Relaxed structures: P42/mnm TaO2(100) on Cm ScAl3N4(010) [wurtzite (11-20)]

4 cells of TaO2(100) on 1 of ScAl3N4(010), with [001] along [001]; the film is strained by +2.2% and −2.0% in the plane and −0.6% along its normal. The learned potential PET-MAD placed the film on the substrate, for up to three pairs of terminations. DFT then relaxed up to 6 Å on each side of the interface, with the rest of the substrate held and the rest of the film rigid, and the same atoms of each slab alone.

The interface (36 Al, 48 N, 40 O, 12 Sc and 20 Ta atoms), relaxed in r2SCAN+rVV10:
156
Lattice="5.592 0 0 0.0003 10.1111 0 0 0 44.8" pbc="T T F"
Sc 2.716 4.989 6.94
N 4.553 9.406 7.021
N 4.642 4.471 7.223
N 2.858 1.934 7.306
N 2.779 6.927 7.301
Al 3.014 0.13 7.39
Al 4.407 7.66 7.425
Al 4.484 2.709 7.517
N 1.727 4.414 8.634
Sc 0.026 10.06 8.616
Al 5.574 5.096 8.713
N 0.006 2.033 8.812
Al 1.829 2.548 8.761
N 0.002 7.06 8.768
Al 1.869 7.601 8.756
N 2.005 9.515 8.754
Sc 2.772 5.04 10.292
N 4.581 9.48 10.293
Al 2.841 0.035 10.36
N 2.82 2.008 10.365
Al 4.686 2.615 10.402
N 4.776 4.523 10.357
N 2.784 7.117 10.38
Al 4.636 7.603 10.386
N 0.002 2.079 11.946
Al 1.863 2.544 11.946
N 1.758 4.414 11.946
Al 0.037 5.108 11.946
N 0.039 7.068 11.946
Al 1.907 7.681 11.946
N 1.998 9.583 11.946
Sc 0.002 10.11 11.946
Al 2.833 0.052 13.547
N 2.835 2.012 13.547
Al 4.702 2.625 13.547
N 4.794 4.527 13.547
Sc 2.797 5.054 13.547
N 2.798 7.134 13.547
Al 4.659 7.6 13.547
N 4.554 9.47 13.547
N 0.002 2.079 15.148
Al 1.863 2.544 15.148
N 1.758 4.414 15.148
Al 0.037 5.108 15.148
N 0.039 7.068 15.148
Al 1.907 7.681 15.148
N 1.998 9.583 15.148
Sc 0.002 10.11 15.148
Al 2.833 0.052 16.748
N 2.835 2.012 16.748
Al 4.702 2.625 16.748
N 4.794 4.527 16.748
Sc 2.797 5.054 16.748
N 2.798 7.134 16.748
Al 4.659 7.6 16.748
N 4.554 9.47 16.748
N 0.002 2.079 18.349
Al 1.863 2.544 18.349
N 1.758 4.414 18.349
Al 0.037 5.108 18.349
N 0.039 7.068 18.349
Al 1.907 7.681 18.349
N 1.998 9.583 18.349
Sc 0.002 10.11 18.349
N 2.83 2.019 19.934
Al 4.698 2.617 19.937
N 4.788 4.525 19.939
N 2.794 7.113 19.927
Al 4.648 7.609 19.942
Al 2.837 0.051 19.957
Sc 2.791 5.035 19.98
N 4.569 9.481 19.972
N 5.584 2.051 21.521
Al 1.835 2.543 21.497
Al 0.022 5.114 21.537
Al 1.88 7.667 21.491
N 1.758 4.421 21.619
N 0.007 7.082 21.551
N 2.009 9.564 21.554
Sc 0.005 10.081 21.618
N 2.812 1.98 23.063
Al 4.647 2.591 23.095
N 4.748 4.493 23.08
N 2.753 7.085 23.069
Al 2.834 0.011 23.192
Al 4.575 7.623 23.154
Sc 2.769 5.018 23.283
N 4.582 9.488 23.26
Al 1.736 2.498 24.473
Al 1.705 7.648 24.477
N 5.527 2.055 24.655
Al 5.541 5.058 24.677
N 5.506 6.958 24.695
N 1.906 9.52 24.721
N 1.678 4.368 24.915
Sc 5.534 0.015 25.029
O 4.445 4.302 25.922
O 4.218 9.01 26.022
O 2.038 7.16 26.141
O 2.071 2.106 26.154
Ta 0.04 2.825 26.662
Ta 5.424 7.627 26.724
Ta 2.385 8.992 26.834
Ta 2.56 3.942 26.892
O 5.503 0.935 27.656
O 3.985 2.939 27.932
O 5.442 5.945 27.938
O 3.815 7.91 28.018
O 2.499 5.421 28.13
O 2.6 0.346 28.17
O 1.114 8.18 28.227
O 1.301 3.099 28.288
Ta 1.166 1.387 29.25
Ta 4.093 1.365 29.235
Ta 3.938 6.431 29.314
Ta 1.258 6.467 29.328
O 2.704 2.37 30.417
O 5.373 2.421 30.405
O 5.34 7.442 30.431
O 2.652 7.449 30.493
O 4.018 9.963 30.541
O 4.022 4.891 30.55
O 1.205 5.016 30.66
O 1.233 10.053 30.66
Ta 2.622 3.888 31.719
Ta 5.418 3.888 31.719
Ta 2.622 8.944 31.719
Ta 5.418 8.944 31.719
O 1.222 2.813 32.83
O 4.018 2.813 32.83
O 1.222 7.868 32.83
O 4.018 7.868 32.83
O 2.624 0.236 33.157
O 5.42 0.236 33.157
O 2.624 5.292 33.157
O 5.42 5.292 33.157
Ta 1.226 1.378 34.165
Ta 4.022 1.378 34.165
Ta 1.226 6.434 34.165
Ta 4.022 6.434 34.165
O 2.622 2.463 35.308
O 5.418 2.463 35.308
O 2.622 7.518 35.308
O 5.418 7.518 35.308
O 1.22 0.077 35.747
O 4.016 0.077 35.747
O 1.221 5.133 35.747
O 4.017 5.133 35.747
Ta 2.621 3.896 36.558
Ta 5.417 3.896 36.558
Ta 2.621 8.952 36.558
Ta 5.417 8.952 36.558
O 1.222 3.587 37.865
O 4.018 3.587 37.865
O 1.222 8.642 37.865
O 4.018 8.642 37.865

The strained slab of P42/mnm TaO2(100) alone (40 O and 20 Ta atoms), relaxed in r2SCAN+rVV10:
60
Lattice="5.592 0 0 0.0003 10.1111 0 0 0 25.6" pbc="T T F"
O 1.297 4.022 6.604
O 1.165 9.078 6.604
O 4.007 4.625 6.93
O 4.046 9.68 6.929
Ta 5.515 3.966 7.93
Ta 2.539 9.021 7.93
Ta 2.585 3.992 8.051
Ta 5.468 9.048 8.051
O 4.062 2.763 8.735
O 3.991 7.818 8.735
O 1.184 2.688 8.835
O 1.278 7.744 8.834
O 2.611 0.325 9.229
O 5.442 5.38 9.229
O 5.437 0.354 9.319
O 2.617 5.41 9.319
Ta 1.312 1.446 10.409
Ta 3.95 1.449 10.367
Ta 1.15 6.502 10.409
Ta 4.104 6.505 10.367
O 2.653 2.638 11.408
O 5.422 2.59 11.368
O 2.632 7.646 11.368
O 5.401 7.693 11.408
O 1.211 0.04 11.756
O 4.046 0.083 11.758
O 1.251 5.096 11.756
O 4.007 5.138 11.758
Ta 2.629 3.989 12.83
Ta 5.425 3.989 12.83
Ta 2.63 9.045 12.83
Ta 5.425 9.045 12.83
O 1.229 2.914 13.941
O 4.025 2.914 13.941
O 1.229 7.969 13.941
O 4.025 7.969 13.941
O 2.631 0.337 14.268
O 5.427 0.337 14.268
O 2.631 5.393 14.268
O 5.427 5.393 14.268
Ta 1.233 1.479 15.276
Ta 4.029 1.479 15.276
Ta 1.233 6.534 15.276
Ta 4.029 6.534 15.276
O 2.629 2.563 16.419
O 5.425 2.563 16.419
O 2.629 7.619 16.419
O 5.425 7.619 16.419
O 1.228 0.178 16.858
O 4.024 0.178 16.858
O 1.228 5.234 16.858
O 4.024 5.234 16.858
Ta 2.628 3.997 17.669
Ta 5.424 3.997 17.669
Ta 2.628 9.053 17.669
Ta 5.424 9.053 17.669
O 1.229 3.688 18.976
O 4.025 3.688 18.976
O 1.229 8.743 18.976
O 4.025 8.743 18.976
